Relaxed point defects in YAl3S6 (R3)

Each is one defect in a periodic cell, named by the atoms that it adds and removes. Nearby atoms may have rearranged, and its site needn't be the most stable one. Unless it was free, the lattice is the bulk crystal's, which may come from another functional.

Be in place of one Al atom (Al17BeS36Y6, charge -1), loosely relaxed in r2SCAN:
60
Lattice="3.1389 9.0613 -5.6129 9.4168 1.8123 5.6129 9.4168 -1.8123 -5.6129" pbc="T T T"
S 10.378 7.661 -9.869
Al 12.462 7.362 -8.734
S 11.393 5.522 -7.262
S 8.166 7.247 -7.166
S 14.594 7.221 -7.178
Al 9.348 5.491 -6.074
Al 15.782 5.495 -6.034
Y 12.538 7.16 -5.422
Y 9.439 1.836 -5.342
Y 5.965 7.056 -5.24
Y 19.17 7.08 -5.234
S 7.018 1.69 -4.253
S 16.824 3.942 -4.251
S 10.576 3.971 -4.297
S 4.522 4.18 -4.282
S 7.67 5.238 -4.298
S 13.924 5.183 -4.326
S 16.569 7.112 -4.322
S 10.123 7.165 -4.347
S 3.525 7.286 -4.292
S 7.269 9.306 -4.276
S 13.639 9.344 -4.339
S 10.711 -0.166 -4.207
S 13.309 1.631 -4.229
Al 9.354 9.079 -3.161
Al 15.718 9.071 -3.187
Al 6.383 3.628 -3.101
Al 12.592 3.583 -3.101
Al 18.8 3.526 -3.048
Al 3.137 5.438 -2.837
Al 15.736 5.428 -2.764
Al 9.457 5.471 -2.774
Al 6.165 0.035 -2.697
Al 12.581 -0.016 -2.644
S 14.619 7.347 -1.77
S 11.648 5.457 -1.742
Be 12.583 7.263 -1.688
S 11.455 8.957 -1.742
S 8.412 -0.048 -1.582
S 5.224 1.904 -1.557
S 17.781 1.872 -1.551
S 2.074 3.496 -1.576
S 8.345 3.596 -1.599
S 14.552 3.625 -1.561
S 17.838 5.384 -1.569
S 5.372 5.487 -1.629
S 8.466 7.347 -1.576
S 14.742 -0.129 -1.528
S 11.583 1.975 -1.509
Al 3.12 1.719 -0.378
Al 9.464 1.785 -0.43
Al 15.611 1.81 -0.403
Y 6.274 3.672 0.231
Y 12.527 3.989 0.388
S 7.541 1.61 1.306
S 13.772 1.728 1.313
S 10.106 3.414 1.331
S 10.762 6.675 1.357
Al 9.409 1.77 2.859
S 11.528 1.693 4.045

Be in place of one Al atom (Al17BeS36Y6, charge +1), relaxed in r2SCAN:
60
Lattice="3.1389 9.0613 -5.6129 9.4168 1.8123 5.6129 9.4168 -1.8123 -5.6129" pbc="T T T"
Be 12.057 6.823 -9.098
S 11.519 5.599 -7.328
S 8.279 7.264 -7.213
S 14.772 7.103 -7.092
Al 9.436 5.46 -6.132
Al 15.835 5.391 -6.047
Y 12.705 7.165 -5.378
Y 18.823 7.155 -5.442
Y 9.629 1.712 -5.267
Y 6.26 7.208 -5.324
S 7.66 5.213 -4.358
S 3.784 7.184 -4.401
S 10.184 7.184 -4.401
S 12.819 1.497 -4.328
S 7.064 1.671 -4.336
S 4.356 4.041 -4.309
S 10.527 4.022 -4.313
S 16.887 3.962 -4.309
S 13.928 5.053 -4.322
S 19.73 9.333 -4.325
S 13.658 9.422 -4.295
S 7.243 9.456 -4.345
S 16.488 7.083 -4.201
S 9.853 -0.282 -3.273
Al 15.699 9.046 -3.151
Al 9.41 9.089 -3.248
Al 12.495 3.626 -3.113
Al 18.891 3.633 -3.105
Al 6.395 3.653 -3.143
Al 6.208 0.007 -2.838
Al 3.194 5.491 -2.786
Al 9.44 5.473 -2.772
Al 15.761 5.384 -2.71
Al 12.552 -0.082 -2.502
S 14.765 -0.026 -1.695
S 8.589 0.125 -1.658
S 2.083 3.54 -1.677
S 14.608 3.515 -1.676
S 11.622 5.425 -1.658
S 8.413 7.342 -1.723
S 11.42 9.036 -1.686
S 5.398 1.933 -1.618
S 17.86 1.891 -1.559
S 5.352 5.385 -1.643
S 14.663 7.343 -1.648
S 11.547 1.969 -1.54
S 8.273 3.706 -1.546
S 17.936 5.302 -1.545
Al 3.342 1.763 -0.703
Al 15.736 1.811 -0.455
Al 12.575 7.306 -0.51
Al 9.453 2.022 -0.39
Y 12.611 3.747 0.266
Y 6.038 3.728 0.419
S 7.572 1.659 1.222
S 13.804 1.633 1.299
S 10.185 3.512 1.345
S 10.782 7 1.288
Al 9.402 1.819 2.862
S 11.542 1.801 4.079

Be in place of one Al atom (Al17BeS36Y6, charge +3), loosely relaxed in r2SCAN:
60
Lattice="3.1389 9.0613 -5.6129 9.4168 1.8123 5.6129 9.4168 -1.8123 -5.6129" pbc="T T T"
S 13.356 6.063 -8.698
S 14.572 6.954 -7.224
S 8.154 7.293 -7.202
S 11.323 4.9 -6.321
Al 9.02 5.529 -6.124
Al 15.753 5.289 -5.967
Y 9.314 1.755 -5.525
Y 12.523 7.303 -5.283
Y 18.822 7.305 -5.322
Y 5.873 7.128 -5.194
S 10.81 3.845 -4.58
S 7.397 -1.376 -4.364
S 13.436 1.637 -4.414
S 6.915 1.741 -4.392
S 4.321 4.461 -4.391
S 16.35 7.134 -4.387
S 13.712 9.44 -4.357
S 10.773 -0.028 -4.291
S 16.817 3.946 -4.31
S 13.886 5.189 -4.3
S 7.613 5.256 -4.28
S 10.084 7.082 -4.28
S 7.277 9.291 -4.334
Be 9.234 -1.105 -3.451
Al 6.325 3.629 -3.157
Al 9.317 9.017 -3.186
Al 12.754 3.496 -3.134
Al 15.685 9.08 -3.142
Al 12.659 0.074 -2.852
Al 6.239 0.04 -2.797
Al 15.676 5.438 -2.767
Al 9.365 5.542 -2.657
Al 3.141 5.299 -2.509
S 2.037 3.406 -1.766
S 8.411 3.501 -1.801
S 8.484 -0.099 -1.699
S 14.721 -0.096 -1.677
S 5.23 1.913 -1.705
S 17.749 1.898 -1.746
S 11.534 5.248 -1.661
S 17.792 5.431 -1.679
S 14.612 7.362 -1.702
S 11.671 1.917 -1.618
S 14.571 3.601 -1.598
S 5.365 5.283 -1.573
S 8.402 7.347 -1.556
S 11.522 9.035 -1.502
Al 12.444 7.097 -0.759
Al 9.557 1.753 -0.578
Al 3.167 1.731 -0.453
Al 15.663 1.782 -0.517
Y 6.495 3.499 0.227
Y 12.682 3.777 0.434
S 10.123 3.481 1.195
S 7.628 1.403 1.276
S 13.859 1.565 1.256
S 10.838 7.188 1.401
Al 9.472 5.445 2.346
Al 9.434 1.804 2.824
S 11.526 1.71 4.047

Be in place of one Al atom (Al17BeS36Y6, atomic moments summing to 0.6 μB), loosely relaxed in r2SCAN:
60
Lattice="3.1389 9.0613 -5.6129 9.4168 1.8123 5.6129 9.4168 -1.8123 -5.6129" pbc="T T T"
Be 12.214 6.902 -9.149
S 11.519 5.589 -7.348
S 8.296 7.251 -7.208
S 14.746 7.106 -7.082
Al 9.448 5.448 -6.134
Al 15.792 5.415 -6.015
Y 12.64 7.209 -5.444
Y 18.834 7.197 -5.408
Y 9.602 1.719 -5.264
Y 6.279 7.218 -5.324
S 3.804 7.117 -4.397
S 10.157 7.182 -4.354
S 12.982 1.58 -4.328
S 7.061 1.679 -4.332
S 4.316 3.989 -4.298
S 10.533 4.028 -4.318
S 16.849 3.98 -4.295
S 13.906 5.144 -4.298
S 7.641 5.211 -4.344
S 13.652 9.416 -4.284
S 19.826 9.364 -4.32
S 16.489 7.103 -4.191
S 10.227 -0.366 -3.676
Al 6.367 3.643 -3.152
Al 9.39 9.103 -3.188
Al 12.524 3.638 -3.125
Al 18.859 3.623 -3.104
Al 15.706 9.064 -3.147
Al 6.315 0.008 -2.776
Al 3.176 5.469 -2.775
Al 9.432 5.481 -2.768
Al 15.735 5.412 -2.697
Al 12.431 -0.093 -2.623
S 14.707 -0.043 -1.652
S 2.062 3.531 -1.657
S 14.592 3.534 -1.652
S 8.403 7.347 -1.68
S 11.426 9.026 -1.656
S 5.367 1.934 -1.627
S 17.842 1.905 -1.573
S 11.508 1.952 -1.57
S 8.268 3.686 -1.565
S 17.917 5.32 -1.555
S 5.332 5.396 -1.641
S 11.607 5.409 -1.639
S 14.668 7.346 -1.623
S 8.439 0.102 -1.54
Al 3.325 1.778 -0.66
Al 12.573 7.273 -0.49
Al 15.721 1.798 -0.448
Al 9.393 1.943 -0.417
Y 12.578 3.679 0.263
Y 6.117 3.712 0.355
S 4.119 0.408 1.26
S 13.859 1.627 1.326
S 7.547 1.666 1.304
S 10.142 3.502 1.33
S 10.757 6.988 1.298
Al 9.397 1.819 2.876
S 11.557 1.795 4.06

Be in place of one Al atom (Al17BeS36Y6, charge +2, atomic moments summing to 0.7 μB), loosely relaxed in r2SCAN:
60
Lattice="3.1389 9.0613 -5.6129 9.4168 1.8123 5.6129 9.4168 -1.8123 -5.6129" pbc="T T T"
Be 12.029 6.754 -9.079
S 11.56 5.588 -7.302
S 8.272 7.233 -7.256
S 14.911 7.3 -6.782
Al 9.426 5.422 -6.159
Al 15.818 5.251 -6.103
Y 18.837 7.153 -5.466
Y 6.271 7.186 -5.356
Y 9.692 1.66 -5.223
Y 12.586 7.181 -5.237
S 12.823 1.527 -4.361
S 13.934 5.066 -4.374
S 7.637 5.181 -4.375
S 3.802 7.165 -4.399
S 10.078 7.19 -4.412
S 7.109 1.646 -4.332
S 4.348 4.013 -4.323
S 10.517 4.03 -4.343
S 16.868 3.976 -4.319
S 16.439 7.166 -4.266
S 19.743 9.322 -4.336
S 7.172 9.454 -4.29
S 13.641 9.454 -4.3
Al 9.374 9.102 -3.251
S 9.888 -0.439 -3.164
Al 6.394 3.615 -3.174
Al 15.676 9.118 -3.152
Al 18.886 3.632 -3.106
Al 12.5 3.654 -3.142
Al 6.216 -0.015 -2.848
Al 3.18 5.468 -2.804
Al 9.404 5.455 -2.784
Al 15.726 5.39 -2.729
Al 12.64 0.022 -2.505
S 14.81 0.012 -1.714
S 2.076 3.534 -1.682
S 14.594 3.529 -1.686
S 5.333 5.357 -1.672
S 11.614 5.443 -1.709
S 8.378 7.332 -1.725
S 14.649 7.345 -1.687
S 11.415 9.019 -1.701
S 8.581 0.078 -1.616
S 5.401 1.903 -1.616
S 17.871 1.903 -1.556
S 11.524 1.976 -1.586
S 8.263 3.682 -1.558
S 17.927 5.303 -1.582
Al 3.337 1.756 -0.727
Al 15.758 1.849 -0.453
Al 12.579 7.296 -0.512
Al 9.443 2.004 -0.387
Y 12.574 3.751 0.237
Y 6.06 3.7 0.407
S 7.559 1.642 1.22
S 13.813 1.664 1.281
S 10.162 3.517 1.334
S 10.778 6.995 1.274
Al 9.382 1.829 2.864
S 11.539 1.794 4.067
